Relaxed surfaces of Ba5ScNb15O23F2 (I4mm)

Miller indices refer to the conventional cell with roughly a = 4.2 Å, c = 71.4 Å. A slab's termination, or an adsorbate's site, needn't be the most stable one. Unless it was free, the lattice is the bulk crystal's, which may come from another functional.

A (102) slab (25 Ba, 10 F, 75 Nb, 115 O and 5 Sc atoms), relaxed in r2SCAN with the first 99 atoms held:
230
Lattice="4.2028 0 0 0 71.873 0 0 0 28.057" pbc="T T F"
F 0 71.276 11.809
O 0 18.479 11.94
Ba 0 36.032 11.891
O 0 54.415 11.94
Nb 2.101 54.513 11.951
O 2.101 1.652 12.074
Sc 0 1.945 12.108
O 2.101 37.589 12.074
Nb 0 20.577 12.187
O 2.101 20.579 12.187
Nb 0 56.513 12.187
O 0 3.891 12.338
Ba 0 39.861 12.342
O 0 22.675 12.434
Nb 2.101 58.517 12.422
O 0 58.611 12.434
O 2.101 5.885 12.572
Nb 0 6.008 12.587
O 2.101 41.822 12.572
Ba 2.101 24.627 12.664
O 2.101 60.583 12.666
Nb 2.101 7.962 12.817
Nb 2.101 43.899 12.817
O 0 43.974 12.826
O 0 26.634 12.9
O 0 62.571 12.9
Nb 2.101 62.649 12.909
Nb 0 10.088 13.067
O 2.101 10.08 13.066
Nb 0 28.705 13.144
O 2.101 28.732 13.147
O 2.101 46.017 13.066
Nb 0 64.642 13.144
Nb 2.101 12.204 13.316
O 0 48.067 13.308
Nb 2.101 48.14 13.316
O 0 30.856 13.397
Nb 2.101 66.542 13.368
O 0 66.793 13.397
Nb 0 14.182 13.549
O 2.101 14.272 13.56
Ba 2.101 32.486 13.589
O 2.101 50.209 13.56
F 2.101 68.916 13.647
O 0 16.26 13.794
Ba 0 52.213 13.796
F 2.101 35.094 13.896
O 2.101 18.233 14.026
Nb 0 18.33 14.038
O 2.101 54.17 14.026
Ba 2.101 71.723 13.978
O 0 1.407 14.161
O 0 37.343 14.161
Sc 2.101 37.635 14.195
Nb 2.101 20.331 14.273
O 0 56.27 14.274
Nb 2.101 56.267 14.273
Ba 2.101 3.679 14.429
O 2.101 39.581 14.424
Nb 0 22.334 14.509
O 2.101 22.429 14.521
O 2.101 58.366 14.521
O 0 5.64 14.659
O 0 41.576 14.659
Nb 2.101 41.699 14.674
O 0 24.401 14.753
Ba 0 60.318 14.751
Nb 0 7.717 14.904
O 2.101 7.792 14.913
Nb 0 43.653 14.904
O 2.101 26.388 14.987
Nb 0 26.467 14.996
O 2.101 62.325 14.987
O 0 9.834 15.153
Nb 2.101 28.46 15.231
O 0 45.771 15.153
Nb 2.101 45.778 15.154
O 0 64.423 15.234
Nb 2.101 64.396 15.231
O 2.101 11.885 15.395
Nb 0 11.958 15.403
Nb 0 47.894 15.403
Nb 0 30.36 15.455
O 2.101 30.611 15.484
O 2.101 66.547 15.484
O 0 14.026 15.647
Nb 2.101 49.873 15.636
O 0 49.963 15.647
F 0 32.733 15.734
Ba 0 68.177 15.676
Ba 2.101 16.031 15.883
O 2.101 51.951 15.881
F 0 70.785 15.983
O 0 17.987 16.113
Ba 0 35.54 16.065
O 0 53.924 16.113
Nb 2.101 54.021 16.125
O 2.101 1.161 16.248
O 2.101 37.097 16.248
O 2.101 2.099 7.937
Sc 0 2.555 8.085
O 2.101 6.507 8.269
O 0 4.44 8.414
Nb 0 6.54 8.511
O 2.101 10.65 8.499
Nb 2.101 8.525 8.718
Nb 0 10.604 8.909
O 0 48.73 9.066
Nb 2.101 12.669 9.212
Nb 2.101 48.905 9.203
O 2.101 14.734 9.262
O 2.101 50.824 9.448
Nb 0 14.695 9.471
O 0 16.735 9.749
O 2.101 18.774 9.745
Ba 0 52.784 9.798
Ba 2.101 0.264 9.889
O 2.101 54.657 9.939
F 2.101 69.568 9.935
O 0 1.878 9.96
Nb 0 18.781 9.976
O 0 37.796 10.027
O 0 56.752 10.13
Ba 2.101 4.18 10.244
Nb 2.101 20.808 10.198
O 2.101 22.891 10.227
Sc 2.101 38.268 10.168
Nb 2.101 56.757 10.247
O 0 42.154 10.39
O 2.101 58.837 10.425
O 0 6.182 10.474
Nb 0 22.836 10.453
O 2.101 40.122 10.495
Nb 2.101 42.229 10.613
Nb 0 8.263 10.65
O 2.101 8.336 10.732
O 0 24.873 10.715
O 2.101 26.902 10.707
Ba 0 60.796 10.732
Nb 0 44.178 10.836
O 0 46.261 10.826
O 0 10.354 10.935
Nb 0 26.906 10.931
O 2.101 62.768 10.869
Nb 2.101 46.264 11.039
O 2.101 31.019 11.118
Nb 0 48.392 11.12
O 0 64.886 11.072
O 2.101 12.376 11.213
Nb 0 12.461 11.156
Nb 2.101 28.925 11.151
Nb 2.101 64.795 11.18
Ba 0 68.503 11.156
Nb 0 30.783 11.339
O 2.101 66.909 11.392
O 0 14.534 11.457
Nb 2.101 50.368 11.468
O 0 50.457 11.515
Ba 2.101 16.507 11.672
O 2.101 52.445 11.717
F 0 33.159 11.918
Sc 0 1.396 16.304
Ba 0 39.403 16.34
Nb 0 20.076 16.414
O 2.101 20.08 16.363
Nb 0 56.007 16.416
O 0 3.391 16.465
O 0 22.175 16.63
Nb 2.101 57.987 16.647
O 0 58.118 16.576
O 2.101 5.376 16.672
Nb 0 5.484 16.742
O 2.101 41.37 16.668
Nb 2.101 43.443 16.83
Ba 2.101 24.124 16.87
O 0 43.43 16.938
O 2.101 60.065 16.916
O 0 62.048 17.044
Nb 2.101 7.447 17.07
O 0 26.103 17.08
Nb 2.101 62.149 17.145
O 2.101 45.534 17.165
O 2.101 9.625 17.334
O 2.101 28.17 17.308
Nb 2.101 47.658 17.332
Nb 0 9.611 17.43
Nb 2.101 11.721 17.381
Nb 0 28.184 17.377
F 2.101 34.321 17.354
O 0 47.633 17.44
Nb 0 64.122 17.373
Nb 0 13.734 17.609
O 0 30.299 17.64
Nb 2.101 66.015 17.581
O 0 66.264 17.567
O 2.101 49.691 17.657
O 2.101 13.743 17.828
O 0 15.783 17.819
Ba 0 51.728 17.805
F 2.101 68.312 17.76
Ba 2.101 31.981 17.878
Nb 0 17.806 18.099
O 2.101 53.674 18.117
O 0 1.044 18.32
O 2.101 17.746 18.328
Nb 2.101 55.759 18.331
Ba 2.101 71.235 18.279
Ba 2.101 3.186 18.375
Nb 2.101 19.828 18.359
O 0 55.753 18.451
Nb 0 21.848 18.596
O 2.101 57.847 18.646
O 0 5.026 18.752
O 0 23.881 18.802
Ba 0 59.804 18.773
O 2.101 21.848 18.851
Nb 0 7.04 18.953
O 2.101 7.077 19.063
Nb 0 25.897 19.064
O 2.101 61.798 19.141
O 0 9.068 19.202
O 2.101 25.816 19.273
Nb 2.101 27.877 19.298
Nb 2.101 63.828 19.32
O 0 63.911 19.449
F 0 69.856 19.518
Nb 0 29.702 19.641
O 2.101 65.998 19.644
O 2.101 29.851 19.941
Ba 0 67.4 19.919
